Relaxed surfaces of Ni2V4O9 (P-3c1)

Miller indices refer to the conventional cell with roughly a = 5.0 Å, c = 13.6 Å. A slab's termination, or an adsorbate's site, needn't be the most stable one. Unless it was free, the lattice is the bulk crystal's, which may come from another functional.

A (01-13) slab (16 Ni, 72 O and 32 V atoms, net moment 16 μB), relaxed in r2SCAN:
120
Lattice="4.9156 0 0 -2.4578 18.8636 0 0 0 28.4386" pbc="T T F"
O 3.452 4.09 7.136
O 4.205 1.611 7.919
V -0.115 3.45 7.875
O 0.964 4.954 8.119
O 0.782 17.966 8.101
V 2.72 0.669 8.518
O 1.622 2.386 8.547
O 1.577 15.209 8.824
V 2.515 4.24 8.948
Ni 0.096 6.391 8.874
Ni 2.389 17.081 8.896
O -1.475 18.735 9.2
O 3.235 5.993 9.252
O 0.818 12.645 9.481
V 0.129 14.48 9.512
V 0.149 1.443 9.663
O 4.195 3.43 9.677
O 1.7 10.044 9.65
O -0.959 16.009 9.708
V 2.235 11.617 10.044
O -1.538 13.375 10.128
O 3.349 0.736 10.239
O 0.857 7.249 10.346
Ni -0.024 17.641 10.266
Ni 0.1 9.168 10.449
O -0.943 10.834 10.724
V 2.44 15.097 10.67
O 1.716 4.533 10.833
O 1.712 16.94 10.806
V 2.522 6.488 10.891
V -0.097 12.399 11.233
O 0.795 1.909 11.278
O 3.453 8.089 11.266
O 0.723 14.369 11.333
V 0.064 3.785 11.505
Ni 2.511 9.716 11.776
O 1.613 11.675 11.777
O 4.044 5.462 11.85
Ni 2.489 1.118 12.011
O -0.807 18.038 12.006
V 0.022 7.157 12.226
O 3.408 2.844 12.323
O 0.796 8.984 12.353
O -1.709 15.403 12.45
V 2.453 17.348 12.494
V 2.47 4.386 12.776
O 1.724 6.341 12.791
O -0.759 12.781 12.88
O 4.005 0.048 12.961
V -0.01 14.659 13.129
O 0.828 3.681 13.324
Ni 0.014 1.757 13.354
O 3.29 10.058 13.538
O 0.922 16.326 13.452
Ni 2.458 11.999 13.551
V -0.016 18.026 13.843
O 1.723 1.012 13.984
O -0.773 7.439 14.008
V 0.053 9.349 14.041
O 1.534 13.702 13.956
V 2.405 15.279 14.397
O -1.685 17.188 14.43
O 3.193 4.752 14.455
O 0.924 10.926 14.483
V 2.474 6.602 14.595
Ni 0 12.629 14.887
O -0.832 14.57 14.9
O 1.536 8.301 14.987
O 4.087 2.083 15.115
Ni -0.014 4.007 15.085
V 2.468 9.969 15.31
O 0.911 5.716 15.478
O 3.217 11.847 15.558
O 0.734 18.287 15.648
V 2.446 1.378 15.663
V 0.004 7.28 15.945
O -0.749 9.225 15.989
O 1.507 2.92 16.116
O 1.662 15.644 16.086
V 2.436 17.471 16.213
Ni 2.427 4.646 16.427
O 3.264 6.59 16.432
O 0.871 0.302 16.588
O 0.844 12.953 16.661
Ni -0.053 14.912 16.663
V -0.064 1.979 16.933
O 1.734 10.258 17.106
O 4.121 3.855 17.161
V 2.555 12.229 17.206
O -0.995 16.539 17.173
V -0.064 18.14 17.548
O 3.199 1.231 17.605
O 0.746 7.687 17.633
O -1.514 13.794 17.714
V 0.018 9.531 17.768
Ni 2.357 15.46 17.99
O 1.6 17.378 18.092
O 1.567 5.028 18.2
Ni 2.482 6.987 18.173
O -0.92 11.253 18.31
V 0.223 13.011 18.394
O 3.417 8.619 18.731
O 0.721 2.334 18.761
V -0.149 4.321 18.776
O 0.758 14.584 18.788
V 2.329 10.148 18.927
O 1.64 11.983 18.957
O 3.932 5.893 19.239
O -0.777 18.634 19.186
V 2.401 1.525 19.491
Ni 0.069 7.547 19.542
O 0.881 9.419 19.615
Ni 2.361 18.237 19.565
O 3.293 3.379 19.891
V 2.196 5.096 19.921
O 3.952 0.81 20.319
O 1.676 6.662 20.338
O 0.711 4.153 20.52
V 0.115 2.314 20.564
O 1.464 1.674 21.303

A (10-13) slab (16 Ni, 72 O and 32 V atoms, net moment 16 μB), relaxed in r2SCAN with the first 55 atoms held:
120
Lattice="4.9156 0 0 2.4578 18.8636 0 0 0 29.0415" pbc="T T F"
O 4.171 10.318 11.827
Ni 4.916 12.31 11.807
O 1.554 4.059 11.98
V 2.458 14.603 11.988
O 6.611 16.547 11.983
O 3.362 0.393 12.362
O 5.678 6.769 12.359
V 4.916 8.713 12.354
Ni 2.458 11.006 12.535
O 3.203 12.999 12.515
V 4.916 5.012 12.805
O 4.107 3.186 12.929
O 1.649 9.257 12.98
O 3.982 15.654 12.954
V 2.458 7.432 13.103
Ni 4.916 1.437 13.373
O 3.203 18.308 13.394
O 3.22 5.674 13.549
O 5.82 12.05 13.546
V 2.458 3.73 13.554
O 4.012 8.384 13.929
O 6.611 14.76 13.926
V 2.458 16.704 13.921
Ni 2.458 0.133 14.102
O 1.713 2.126 14.081
V 2.458 13.003 14.372
O 0.933 4.781 14.521
O 3.267 11.177 14.495
O 5.725 17.248 14.546
V 4.916 15.422 14.67
Ni 2.458 9.428 14.94
O 1.713 7.435 14.96
O 4.012 1.177 15.113
V 4.916 11.721 15.121
O 4.153 13.665 15.116
O 3.22 3.887 15.492
V 2.458 5.831 15.487
O 3.362 16.375 15.496
O 5.66 10.117 15.648
Ni 4.916 8.124 15.668
V 2.458 2.13 15.938
O 1.649 0.304 16.062
O 4.107 6.375 16.113
O 6.44 12.771 16.087
V 4.916 4.549 16.236
O 5.66 15.426 16.527
Ni 4.916 17.419 16.506
V 4.916 0.848 16.687
O 0.762 2.792 16.682
O 3.362 9.168 16.679
O 1.554 5.502 17.062
O 4.153 11.878 17.059
V 4.916 13.822 17.054
Ni 2.458 16.115 17.235
O 6.629 18.107 17.214
O 5.884 18.159 7.453
O 3.258 16.768 8.227
V 2.458 18.402 8.354
O 1.806 13.145 8.647
Ni 2.464 15.099 8.762
O 1.489 0.467 8.922
O 4.063 7.021 8.89
V 4.877 17.501 8.918
O 3.037 9.749 9.118
V 2.441 11.628 9.321
O 5.645 15.773 9.323
Ni 5.029 13.841 9.496
O 4.199 12.057 9.605
V 2.557 7.941 9.724
O 1.712 6.179 9.754
O 6.36 18.541 9.914
V 4.741 10.226 10.035
O 3.11 2.499 10.291
Ni 2.47 4.487 10.338
V 4.94 6.659 10.286
O 5.683 8.568 10.363
O 3.431 14.818 10.386
V 2.465 0.947 10.643
O 1.487 11.253 10.781
O 4.09 17.569 10.783
O 4.264 4.969 10.889
Ni 4.866 3.026 11.072
V 4.905 15.887 11.233
O 0.782 1.274 11.413
O 3.417 7.684 11.358
O 5.727 14.037 11.364
V 2.447 18.304 11.624
V 4.9 10.119 17.418
O 5.694 8.281 17.623
O 3.401 1.912 17.652
O 3.263 14.373 17.663
V 2.45 12.528 17.808
Ni 4.858 6.528 17.972
O 4.256 4.588 18.146
O 3.964 17.132 18.228
O 1.633 10.846 18.253
V 2.462 8.608 18.399
O 0.748 0.99 18.62
O 5.877 13.573 18.641
Ni 2.458 5.046 18.698
V 4.897 2.873 18.762
O 3.107 7.064 18.752
O 3.898 9.879 19.127
O 6.539 16.32 19.248
V 2.48 1.586 19.311
O 1.668 3.394 19.274
V 2.429 18.088 19.251
Ni 2.536 14.592 19.517
O 3.172 12.652 19.718
V 4.783 16.837 19.792
O 5.673 18.716 19.785
O 4.002 2.564 20.143
O 1.484 9.087 20.117
V 2.412 10.919 20.121
Ni 4.913 13.312 20.27
O 4.281 15.24 20.328
O 3.377 17.882 20.641
V 4.91 10.01 20.689
O 5.707 11.646 20.806
O 3.418 10.263 21.583

A (11-23) slab (20 Ni, 90 O and 40 V atoms, net moment 20 μB), relaxed in r2SCAN:
150
Lattice="8.5141 0 0 4.2571 15.7194 0 0 0 27.7554" pbc="T T F"
O 2.882 6.96 7.329
V 4.244 6.858 8.504
V 10.124 7.029 8.684
Ni 11.418 12.504 8.898
O 11.276 10.604 9.122
O 4.45 5.206 9.242
O 1.465 5.3 9.278
O 5.772 7.621 9.305
O 8.216 10.293 9.298
O 7.125 5.14 9.446
O 5.636 10.217 9.388
O 4.305 15.607 9.357
Ni 5.776 3.656 9.472
O 7.002 13.169 9.508
O 7.2 15.659 9.527
O 9.73 15.689 9.543
O 7.069 2.227 9.627
O 4.107 2.585 9.592
V 7.156 8.97 9.631
Ni 2.888 4.125 9.716
O 8.56 7.567 9.723
O 3.076 7.84 9.701
V 4.057 9.609 9.719
V 5.627 14.591 9.735
O 9.799 12.871 9.755
O 4.399 13.011 9.816
V 8.475 14.233 9.777
V 7.066 0.69 10.325
V 8.48 5.583 10.436
Ni 9.776 10.867 10.447
V 4.183 1.129 10.485
Ni 6.972 11.49 10.527
V 5.75 6.012 10.69
O 5.692 4.191 11.434
O 7.117 9.139 11.436
O 8.681 4.05 11.537
O 9.994 9.206 11.546
O 4.151 9.287 11.531
O 2.791 4.056 11.63
V 4.202 12.944 11.626
O 5.562 14.539 11.6
O 8.455 14.474 11.557
O 11.412 14.53 11.597
O 5.696 1.281 11.662
Ni 1.433 2.441 11.714
V 2.879 7.764 11.742
O 8.373 1.214 11.799
O 7.284 6.473 11.826
O 9.875 6.496 11.796
O 8.536 11.762 11.832
O 11.233 11.782 11.785
V 9.956 13.245 11.783
O 2.907 1.154 11.911
Ni 7.103 2.886 11.857
O 4.295 6.473 11.931
V 8.612 8.038 11.887
O 5.619 11.77 11.965
V 4.296 4.525 12.67
Ni 5.701 9.785 12.676
V 7.083 15.113 12.788
V 1.451 4.839 12.874
Ni 2.819 10.167 12.881
V 12.679 15.44 12.885
O 2.901 8.164 13.64
O 4.21 13.48 13.603
Ni 5.632 1.308 13.684
O 1.437 2.976 13.656
O 4.375 2.959 13.71
O 5.755 8.077 13.74
O 8.455 8.074 13.722
V 8.476 11.776 13.686
O 7.084 2.938 13.816
V 7.122 6.611 13.809
O 9.823 13.34 13.763
O 7.151 13.382 13.752
O 1.43 0.1 13.94
V 5.649 12.146 13.947
O 4.139 0.078 14.045
O 2.948 5.417 13.992
O 5.62 5.375 14.004
O 4.316 10.683 14.033
O 7.016 10.68 14.015
O 7.077 0.062 14.099
Ni 2.882 1.729 14.071
V 4.295 6.981 14.07
O 9.87 10.593 14.115
O 8.561 5.277 14.152
V 8.606 3.317 14.87
Ni 9.952 8.59 14.875
V 11.32 13.918 14.882
V 5.688 3.644 14.968
Ni 7.071 8.972 15.08
V 8.475 14.232 15.085
O 5.607 1.883 15.844
O 7.152 6.987 15.791
O 8.476 12.284 15.824
Ni 1.411 0.152 15.898
O 4.236 6.995 15.923
V 4.159 10.719 15.869
O 5.487 12.284 15.929
Ni 7.081 0.596 16.042
O 8.655 1.824 15.957
V 2.815 5.512 15.973
O 10.052 6.975 15.97
V 9.892 10.993 16.014
O 11.41 12.261 15.96
O 2.818 1.757 16.093
V 8.569 5.813 16.13
O 9.98 14.701 16.126
O 1.359 4.227 16.159
O 7.209 4.218 16.156
O 4.316 4.283 16.198
O 8.62 9.47 16.225
O 2.777 9.551 16.21
O 4.091 14.707 16.218
O 5.654 9.618 16.319
O 7.08 14.566 16.321
V 7.022 12.745 17.065
Ni 5.8 7.267 17.228
V 4.331 1.909 17.271
Ni 2.995 7.89 17.308
V 4.291 13.174 17.319
V 1.449 2.347 17.43
O 8.372 5.746 17.94
V 7.145 4.166 18.021
V 4.296 4.524 17.978
O 2.972 5.886 18
V 8.715 9.148 18.036
O 4.211 11.19 18.033
Ni 9.883 14.632 18.039
O 1.445 0.811 18.128
V 5.615 9.787 18.124
O 9.696 10.917 18.055
O 4.407 0.453 18.164
O 3.041 3.068 18.212
O 5.571 3.098 18.228
O 5.769 5.588 18.248
O 5.646 13.617 18.309
Ni 6.995 15.101 18.283
O 8.466 3.15 18.398
O 7.135 8.54 18.368
O 4.555 8.464 18.458
O 6.999 11.136 18.451
O 11.306 13.457 18.478
O 8.321 13.551 18.513
O 10.009 8.153 18.634
Ni 9.868 6.253 18.858
V 11.162 11.728 19.071
V 8.527 11.899 19.252
O 9.889 11.797 20.427

A (01-11) slab (12 Ni, 54 O and 24 V atoms, net moment 12 μB), relaxed in r2SCAN:
90
Lattice="4.9156 0 0 -2.4578 14.5208 0 0 0 27.2593" pbc="T T F"
O -1.731 10.857 7.32
O 1.258 8.762 7.729
V -0.153 10.042 7.776
O -0.867 13.544 8.005
V 2.604 12.593 8.285
O 3.309 6.36 8.403
Ni 0.019 7.339 8.358
O 0.898 11.366 8.46
O 0.765 1.833 8.565
V 2.313 9.865 8.834
Ni 2.385 0.712 8.892
O -0.899 8.98 9.087
O 1.499 13.861 9.151
O 1.674 4.241 9.464
V 0.237 3.071 9.607
V -0.049 12.687 9.669
V 2.599 5.916 9.833
O -1.719 11.591 9.818
O 3.411 2.097 9.854
O 0.907 6.766 9.989
Ni -0.064 0.614 10.339
O 4.018 4.571 10.441
O -0.78 14.271 10.539
O 1.664 9.525 10.551
Ni -0.023 8.514 10.851
V 2.523 3.314 11.013
O 3.405 7.063 11.146
O 0.834 2.369 11.182
O 0.748 12.086 11.34
V 0.066 5.94 11.598
V 2.42 11.054 11.586
O 1.687 4.933 11.921
O -0.933 9.887 11.935
O 4.084 0.116 12.06
V -0.036 13.805 12.216
Ni 2.466 8.455 12.289
O 3.236 2.861 12.627
O 0.738 7.533 12.556
O -1.544 12.439 12.587
Ni -0.003 1.862 12.911
V -0.001 11.094 13.029
O 1.641 10.242 13.202
O 1.519 0.498 13.27
O -0.752 5.43 13.37
V 2.476 4.493 13.582
V 2.44 13.772 13.678
O 0.752 12.835 13.889
O 0.938 3.246 13.989
O 3.275 8.023 14.057
V 0.001 7.171 14.23
Ni 2.461 1.882 14.349
O 4.138 0.883 14.632
O 1.544 5.826 14.672
O -0.738 10.732 14.703
V 0.036 4.46 15.043
Ni 2.45 9.81 14.97
O 3.289 3.628 15.199
O 0.933 8.378 15.325
O -1.687 13.332 15.338
V 2.495 7.21 15.673
V -0.066 12.325 15.661
O -0.748 6.179 15.919
O 1.624 1.375 16.077
O 1.51 11.202 16.114
V -0.066 0.43 16.246
Ni 0.023 9.751 16.409
O 0.78 3.994 16.721
O 3.252 8.74 16.708
O 0.897 13.694 16.818
Ni 2.522 3.13 16.921
O -0.907 11.499 17.271
O 3.963 1.647 17.406
O 1.719 6.674 17.441
V 2.317 12.349 17.426
V 0.049 5.578 17.59
V 2.221 0.673 17.652
O -1.674 14.024 17.796
O 3.417 4.403 18.109
O 0.899 9.285 18.173
Ni 0.073 3.032 18.368
V 2.603 8.4 18.425
O 1.693 1.911 18.695
O -0.898 6.899 18.799
Ni -0.019 10.925 18.901
O 1.606 11.905 18.857
V 2.311 5.672 18.974
O 0.867 4.721 19.255
V 0.153 8.223 19.483
O -1.258 9.503 19.53
O 1.731 7.408 19.939
